Relaxed structures: I-42d CdSnAs2(101) on Pm-3m KHgF3(110)

2 cells of CdSnAs2(101) on 3 of KHgF3(110), with [010] along [1-10]; the film is strained by +4.2% and +0.5% in the plane and −2.3% along its normal. The learned potential PET-MAD placed the film on the substrate, for up to three pairs of terminations. DFT then relaxed up to 6 Å on each side of the interface, with the rest of the substrate held and the rest of the film rigid, and the same atoms of each slab alone.

The interface (40 As, 20 Cd, 63 F, 21 Hg, 21 K and 20 Sn atoms), relaxed in r2SCAN+rVV10:
185
Lattice="0 6.3784 0 -13.5307 0 0 0 0 61.44" pbc="T T F"
F -11.303 4.516 6.829
F -6.793 4.516 6.829
F -2.282 4.516 6.829
Hg -11.303 2.753 7.913
Hg -6.792 2.753 7.913
Hg -2.282 2.753 7.913
K -9.037 5.486 8.059
K -4.527 5.486 8.059
K -0.016 5.486 8.059
F -11.298 0.726 8.524
F -6.788 0.726 8.524
F -2.278 0.726 8.524
F -9.046 2.789 8.612
F -4.536 2.789 8.612
F -0.026 2.789 8.612
F -11.321 4.4 9.728
F -6.811 4.4 9.728
F -2.301 4.4 9.728
Hg -11.287 0.018 10.776
Hg -6.777 0.018 10.776
Hg -2.267 0.018 10.776
F -9.033 0.139 11.019
F -4.523 0.139 11.019
F -0.013 0.139 11.019
K -9.043 3.283 11.183
K -4.532 3.283 11.183
K -0.022 3.283 11.183
F -11.276 1.595 12.432
F -6.765 1.595 12.432
F -2.255 1.595 12.432
F -11.276 4.784 12.432
F -6.765 4.784 12.432
F -2.255 4.784 12.432
K -9.021 0 14.027
K -4.51 0 14.027
K 0 0 14.027
Hg -11.276 3.189 14.027
F -9.021 3.189 14.027
Hg -6.765 3.189 14.027
F -4.51 3.189 14.027
Hg -2.255 3.189 14.027
F 0 3.189 14.027
F -11.276 1.595 15.622
F -6.765 1.595 15.622
F -2.255 1.595 15.622
F -11.276 4.784 15.622
F -6.765 4.784 15.622
F -2.255 4.784 15.622
Hg -11.276 0 17.216
F -9.021 0 17.216
Hg -6.765 0 17.216
F -4.51 0 17.216
Hg -2.255 0 17.216
F 0 0 17.216
K -9.021 3.189 17.216
K -4.51 3.189 17.216
K 0 3.189 17.216
F -11.276 1.595 18.811
F -6.765 1.595 18.811
F -2.255 1.595 18.811
F -11.276 4.784 18.811
F -6.765 4.784 18.811
F -2.255 4.784 18.811
K -9.021 0 20.405
K -4.51 0 20.405
K 0 0 20.405
Hg -11.276 3.189 20.405
F -9.021 3.189 20.405
Hg -6.765 3.189 20.405
F -4.51 3.189 20.405
Hg -2.255 3.189 20.405
F 0 3.189 20.405
F -11.276 1.595 22
F -6.765 1.595 22
F -2.255 1.595 22
F -11.276 4.784 22
F -6.765 4.784 22
F -2.255 4.784 22
F -13.457 6.134 22.961
K -0.041 3.443 23.091
K -4.442 3.234 23.184
F -4.494 0.102 23.288
F -8.993 0.506 23.461
Hg -2.093 0.056 23.616
K -8.571 3.117 23.571
Hg -11.268 6.33 23.597
Hg -6.797 6.348 23.582
F -0.919 1.602 24.813
F -10.238 4.69 24.763
F -2.931 4.883 25.024
F -6.974 1.393 25.316
F -6.731 4.606 25.351
F -4.373 2.537 25.636
F -0.033 4.797 25.615
F -11.464 0.815 25.734
K -4.805 0.043 25.93
K -11.587 3.261 26.188
K -8.961 0.007 26.26
Cd -13.47 0.353 26.475
Hg -2.378 3.437 26.519
Hg -6.335 3.131 26.999
F -8.767 3.011 27.066
F -4.151 4.935 27.816
As -1.379 1.808 28.022
F -7.498 5.717 28.366
F -11.893 2.08 28.643
As -11.835 5.279 28.918
Cd -3.144 0.113 28.976
As -5.16 1.969 28.988
Hg -9.855 3.63 29.037
Sn -13.42 3.208 29.63
Sn -6.983 0.395 29.976
As -9.087 1.754 30.61
As -2.065 4.798 30.603
Sn -4.292 3.533 31.015
Sn -11.206 0.264 31.084
As -13.15 1.829 31.829
As -6.35 5.014 31.778
Cd -1.732 0.289 32.461
Cd -8.446 3.509 32.512
As -3.746 1.927 33.067
As -10.469 5.104 33.097
Cd -5.701 0.269 33.778
Cd -12.466 3.459 33.778
As -7.741 1.86 34.458
As -0.976 5.049 34.458
Sn -9.77 0.277 35.11
Sn -3.005 3.466 35.11
As -11.806 1.82 35.78
As -5.04 5.009 35.78
Sn -0.33 0.283 36.436
Sn -7.095 3.473 36.436
As -2.37 1.843 37.087
As -9.135 5.032 37.087
Cd -4.432 0.288 37.777
Cd -11.198 3.478 37.777
As -6.477 1.891 38.442
As -13.242 5.08 38.442
Cd -8.499 0.269 39.107
Cd -1.733 3.459 39.107
As -10.539 1.86 39.787
As -3.774 5.049 39.787
Sn -12.568 0.277 40.439
Sn -5.803 3.466 40.439
As -1.073 1.82 41.109
As -7.838 5.009 41.109
Sn -3.128 0.283 41.764
Sn -9.893 3.473 41.764
As -5.168 1.843 42.416
As -11.933 5.032 42.416
Cd -7.23 0.288 43.105
Cd -0.465 3.478 43.105
As -9.274 1.891 43.77
As -2.509 5.08 43.77
Cd -11.297 0.269 44.435
Cd -4.531 3.459 44.435
As -13.337 1.86 45.115
As -6.572 5.049 45.115
Sn -1.835 0.277 45.767
Sn -8.6 3.466 45.767
As -3.87 1.82 46.437
As -10.636 5.009 46.437
Sn -5.926 0.283 47.093
Sn -12.691 3.473 47.093
As -7.965 1.843 47.744
As -1.2 5.032 47.744
Cd -10.028 0.288 48.434
Cd -3.262 3.478 48.434
As -12.037 1.885 49.072
As -5.262 5.115 49.118
Cd -7.3 3.476 49.728
Cd -0.385 0.143 49.833
As -2.492 1.78 50.361
As -9.365 5.023 50.381
Sn -4.598 0.343 51.122
Sn -11.388 3.421 51.09
As -6.67 1.835 51.738
Sn -2.004 3.802 51.891
As -13.285 5.034 52.013
Sn -8.728 0.249 52.404
As -10.88 1.679 53.036
As -3.768 5.238 53.148
Cd -6.09 3.972 53.209
Cd -9.393 3.509 53.987
As -7.857 5.417 54.542

The strained slab of I-42d CdSnAs2(101) alone (40 As, 20 Cd and 20 Sn atoms), relaxed in r2SCAN+rVV10:
80
Lattice="0 6.3784 0 -13.5307 0 0 0 0 40.32" pbc="T T F"
As -1.063 2.24 6.686
Cd -13.065 0.329 7.243
Cd -2.822 0.804 8.047
As -5.155 2.047 8.138
As -11.59 4.879 8.214
Sn -0.212 3.44 8.848
As -9.178 1.846 9.245
Sn -6.918 0.642 9.42
As -2.263 5.029 9.498
Sn -4.311 3.535 10.15
Sn -11.087 0.24 10.168
As -13.107 1.84 10.868
As -6.428 4.961 10.887
Cd -8.552 3.344 11.415
Cd -1.647 0.293 11.516
As -3.676 1.942 12.151
As -10.427 5.09 12.187
Cd -5.681 0.282 12.834
Cd -12.447 3.471 12.834
As -7.722 1.873 13.514
As -0.956 5.062 13.514
Sn -9.751 0.289 14.166
Sn -2.985 3.479 14.166
As -11.786 1.833 14.836
As -5.021 5.022 14.836
Sn -0.31 0.296 15.491
Sn -7.076 3.485 15.491
As -2.35 1.856 16.142
As -9.116 5.045 16.142
Cd -4.412 0.301 16.832
Cd -11.178 3.49 16.832
As -6.457 1.904 17.497
As -13.222 5.093 17.497
Cd -8.479 0.282 18.162
Cd -1.714 3.471 18.162
As -10.519 1.873 18.842
As -3.754 5.062 18.842
Sn -12.548 0.289 19.494
Sn -5.783 3.479 19.494
As -1.053 1.833 20.164
As -7.818 5.022 20.164
Sn -3.108 0.296 20.82
Sn -9.873 3.485 20.82
As -5.148 1.856 21.471
As -11.913 5.045 21.471
Cd -7.21 0.301 22.161
Cd -0.445 3.49 22.161
As -9.255 1.904 22.825
As -2.489 5.093 22.825
Cd -11.277 0.282 23.491
Cd -4.511 3.471 23.491
As -13.317 1.873 24.171
As -6.552 5.062 24.171
Sn -1.815 0.289 24.823
Sn -8.581 3.479 24.823
As -3.851 1.833 25.493
As -10.616 5.022 25.493
Sn -5.906 0.296 26.148
Sn -12.671 3.485 26.148
As -7.946 1.856 26.799
As -1.18 5.045 26.799
Cd -10.008 0.301 27.489
Cd -3.243 3.49 27.489
As -12.017 1.898 28.127
As -5.242 5.127 28.173
Cd -7.28 3.489 28.784
Cd -0.365 0.155 28.888
As -2.472 1.793 29.416
As -9.345 5.036 29.436
Sn -11.368 3.434 30.146
Sn -4.578 0.356 30.178
As -6.65 1.847 30.794
Sn -1.984 3.814 30.947
As -13.265 5.046 31.068
Sn -8.709 0.262 31.459
As -10.86 1.692 32.092
As -3.748 5.251 32.204
Cd -6.07 3.985 32.264
Cd -9.373 3.522 33.043
As -7.837 5.43 33.597
